Relaxed structures: I-42d CaGeN2(001) on Pca21 CoAsS(010)

1 cell of CaGeN2(001) on 1 of CoAsS(010), with [010] along [001]; the film is strained by +2.0% and +1.9% in the plane and −2.7% along its normal. The learned potential PET-MAD placed the film on the substrate, for up to three pairs of terminations. DFT then relaxed up to 6 Å on each side of the interface, with the rest of the substrate held and the rest of the film rigid, and the same atoms of each slab alone.

The interface (16 As, 11 Ca, 16 Co, 11 Ge, 22 N and 16 S atoms), relaxed in r2SCAN+rVV10:
92
Lattice="5.5386 0 0 0 5.544 0 0 0 53.76" pbc="T T F"
S 0.743 3.475 6.79
S 3.513 4.838 6.789
Co 2.736 2.874 7.468
Co 5.507 5.437 7.468
As 2.103 0.671 7.978
As 4.87 2.096 7.978
As 2.1 3.445 9.54
As 4.869 4.868 9.541
Co 2.765 0.044 10.24
Co 5.533 2.726 10.239
S 0.677 0.662 10.831
S 3.446 2.109 10.832
S 0.666 3.426 12.282
S 3.435 4.89 12.282
Co 2.772 2.801 12.893
Co 0.003 5.515 12.893
As 2.119 0.664 13.611
As 4.888 2.108 13.611
As 2.119 3.436 15.056
As 4.888 4.88 15.056
Co 2.772 0.029 15.774
Co 0.003 2.743 15.774
S 0.666 0.654 16.385
S 3.435 2.118 16.385
S 0.666 3.426 17.832
S 3.435 4.89 17.832
Co 2.772 2.801 18.443
Co 0.003 5.515 18.443
As 2.119 0.664 19.161
As 4.888 2.108 19.161
As 2.119 3.436 20.606
As 4.888 4.88 20.606
Co 2.772 0.029 21.324
Co 0.003 2.743 21.324
S 0.666 0.654 21.935
S 3.435 2.118 21.935
S 0.682 3.429 23.372
S 3.445 4.888 23.387
Co 2.771 2.802 24.009
Co 0.009 5.504 23.987
As 4.894 2.088 24.637
As 2.138 0.654 24.728
As 2.096 3.476 26.243
As 4.899 4.841 26.184
Co 5.507 2.677 26.728
Co 2.82 0.021 26.945
S 0.765 0.66 27.388
S 3.589 2.047 27.355
N 4.107 2.78 28.738
Ge 3.268 4.538 29.104
Ca 0.45 1.833 29.724
N 1.913 3.717 30.18
N 4.458 5.445 30.289
Ge 0.464 4.606 30.961
Ca 3.277 1.89 31.089
N 1.383 0.513 31.759
N 5.144 3.197 31.878
Ca 3.277 4.643 32.559
Ge 0.516 1.835 32.776
N 4.678 0.884 33.611
N 1.932 2.76 33.576
Ge 3.291 1.822 34.467
Ca 0.523 4.595 34.467
N 2.358 0.44 35.329
N 4.224 3.206 35.33
Ca 0.522 1.823 36.186
Ge 3.291 4.595 36.186
N 1.903 3.66 37.042
N 4.678 5.529 37.043
Ca 3.292 1.823 37.904
Ge 0.522 4.594 37.904
N 1.455 0.434 38.767
N 5.127 3.212 38.766
Ge 0.522 1.823 39.623
Ca 3.292 4.595 39.623
N 4.672 0.888 40.479
N 1.909 2.757 40.48
Ge 3.291 1.822 41.341
Ca 0.523 4.595 41.341
N 2.372 0.445 42.24
N 4.233 3.212 42.165
Ca 0.526 1.844 43.055
Ge 3.336 4.588 43.057
N 4.775 5.503 43.822
N 2.003 3.687 44.022
Ca 3.227 1.732 44.772
Ge 0.562 4.592 44.785
N 5.188 3.211 45.626
N 1.381 0.487 45.681
Ge 0.061 1.569 46.386
Ca 3.294 4.561 46.606
N 4.073 1.023 47.005

The strained slab of I-42d CaGeN2(001) alone (11 Ca, 11 Ge and 22 N atoms), relaxed in r2SCAN+rVV10:
44
Lattice="5.5386 0 0 0 5.544 0 0 0 32" pbc="T T F"
N 4.174 2.618 6.92
Ca 0.627 1.817 7.308
Ge 3.597 4.141 7.52
N 4.671 5.461 8.249
N 1.96 3.711 8.28
Ca 3.455 1.776 9.137
Ge 0.584 4.631 9.116
N 1.493 0.534 9.879
N 5.217 3.308 10.092
Ge 0.597 1.869 10.846
Ca 3.34 4.611 10.838
N 4.739 0.905 11.672
N 1.976 2.768 11.732
Ge 3.358 1.824 12.562
Ca 0.59 4.597 12.563
N 2.425 0.441 13.424
N 4.291 3.208 13.426
Ca 0.589 1.824 14.281
Ge 3.358 4.596 14.282
N 1.97 3.662 15.137
N 4.745 5.531 15.139
Ca 3.359 1.825 16
Ge 0.589 4.596 15.999
N 1.522 0.436 16.863
N 5.194 3.213 16.861
Ge 0.589 1.824 17.719
Ca 3.358 4.596 17.718
N 4.739 0.89 18.575
N 1.976 2.759 18.576
Ge 3.358 1.824 19.436
Ca 0.59 4.597 19.437
N 2.439 0.447 20.336
N 4.3 3.213 20.261
Ca 0.593 1.845 21.151
Ge 3.403 4.59 21.153
N 4.842 5.505 21.918
N 2.07 3.689 22.118
Ca 3.294 1.733 22.867
Ge 0.629 4.593 22.881
N 5.255 3.213 23.721
N 1.448 0.488 23.776
Ge 0.128 1.571 24.482
Ca 3.361 4.563 24.702
N 4.14 1.024 25.101
